Relaxed structures: Pb(001) on WC-ended W2C(110) (ζ-Fe2N structure)

The metal film is strained to fit the substrate, and the learned potential PET-MAD placed it. DFT then relaxed the substrate's upper half and the film's two nearest planes, with the rest of the film rigid.

The strained film alone (24 Pb atoms), relaxed in r2SCAN+rVV10:
24
Lattice="0 5.1952 0 -15.3576 0 0 0 0 30.8751" pbc="T T F"
Pb -4.26 1.772 17.244
Pb -2.446 4.368 17.721
Pb -7.094 0.78 17.915
Pb -0.146 1.752 17.971
Pb -13.143 4.301 17.978
Pb -10.546 1.768 18.102
Pb -5.617 3.553 19.617
Pb -2.734 1.677 20.123
Pb -13.155 1.737 20.195
Pb -0.309 4.316 20.232
Pb -10.709 4.39 20.213
Pb -8.356 1.791 20.499
Pb -10.686 1.769 22.724
Pb -5.567 1.769 22.724
Pb -0.448 1.769 22.724
Pb -13.246 4.367 22.724
Pb -8.127 4.367 22.724
Pb -3.007 4.367 22.724
Pb -13.246 1.769 25.201
Pb -8.127 1.769 25.201
Pb -3.007 1.769 25.201
Pb -10.686 4.367 25.201
Pb -5.567 4.367 25.201
Pb -0.448 4.367 25.201

The substrate's slab alone (24 C and 48 W atoms), relaxed in r2SCAN+rVV10:
72
Lattice="0 5.1952 0 -15.3576 0 0 0 0 30.8751" pbc="T T F"
C -14.22 1.214 5.5
C -6.541 1.214 5.5
C -10.38 1.382 5.501
C -2.702 1.382 5.501
W -8.481 0.579 5.801
W -0.802 0.579 5.801
W -12.321 2.018 5.8
W -4.642 2.018 5.8
C -11.707 3.89 6.342
C -7.867 3.902 6.342
C -4.028 3.89 6.342
C -0.188 3.902 6.342
W -9.785 3.062 6.638
W -2.106 3.062 6.638
W -13.625 4.73 6.638
W -5.946 4.73 6.638
W -10.972 0.368 7.41
W -3.293 0.368 7.41
W -14.811 2.228 7.411
W -7.132 2.228 7.411
W -12.086 3.017 8.35
W -4.407 3.017 8.35
W -8.247 4.775 8.35
W -0.568 4.775 8.35
W -13.316 0.405 9.237
W -5.637 0.405 9.237
W -9.476 2.193 9.237
W -1.797 2.193 9.237
C -15.223 1.325 9.292
C -11.383 1.272 9.292
C -7.544 1.325 9.292
C -3.704 1.272 9.292
W -14.483 3.019 10.249
W -6.804 3.019 10.249
C -12.554 3.896 10.202
C -8.715 3.896 10.202
C -4.875 3.896 10.202
C -1.036 3.896 10.202
W -10.644 4.774 10.249
W -2.965 4.774 10.249
W -7.961 0.405 11.168
W -0.282 0.405 11.168
W -11.8 2.192 11.168
W -4.121 2.192 11.168
W -9.27 3.028 12.064
W -1.591 3.028 12.064
W -13.109 4.765 12.064
W -5.43 4.765 12.064
W -10.403 0.321 13.004
W -2.725 0.321 13.004
C -12.327 1.313 12.962
C -8.487 1.284 12.962
C -4.648 1.313 12.962
C -0.808 1.284 12.962
W -14.243 2.276 13.003
W -6.565 2.276 13.003
W -11.496 3.021 13.975
W -3.817 3.021 13.975
W -15.335 4.772 13.975
W -7.656 4.772 13.975
W -12.92 0.472 14.72
W -5.242 0.472 14.72
W -9.082 2.126 14.719
W -1.403 2.126 14.719
W -13.942 3.067 15.49
W -6.264 3.067 15.49
W -10.105 4.724 15.49
W -2.426 4.724 15.49
C -8.32 3.736 15.748
C -0.641 3.736 15.748
C -12.159 4.056 15.749
C -4.48 4.056 15.749

The strained film alone (24 Pb atoms), relaxed in r2SCAN+rVV10:
24
Lattice="0 5.1952 0 -15.3576 0 0 0 0 30.8751" pbc="T T F"
Pb -14.381 0.71 18.17
Pb -9.262 0.71 18.17
Pb -4.143 0.71 18.17
Pb -11.821 3.308 18.17
Pb -6.702 3.308 18.17
Pb -1.583 3.308 18.17
Pb -11.821 0.709 20.361
Pb -6.702 0.709 20.361
Pb -1.583 0.709 20.361
Pb -14.381 3.307 20.361
Pb -9.261 3.307 20.361
Pb -4.142 3.307 20.361
Pb -14.382 0.712 22.849
Pb -9.262 0.712 22.849
Pb -4.143 0.712 22.849
Pb -11.822 3.309 22.849
Pb -6.703 3.309 22.849
Pb -1.584 3.309 22.849
Pb -11.822 0.712 25.326
Pb -6.703 0.712 25.326
Pb -1.584 0.712 25.326
Pb -14.382 3.309 25.326
Pb -9.262 3.309 25.326
Pb -4.143 3.309 25.326
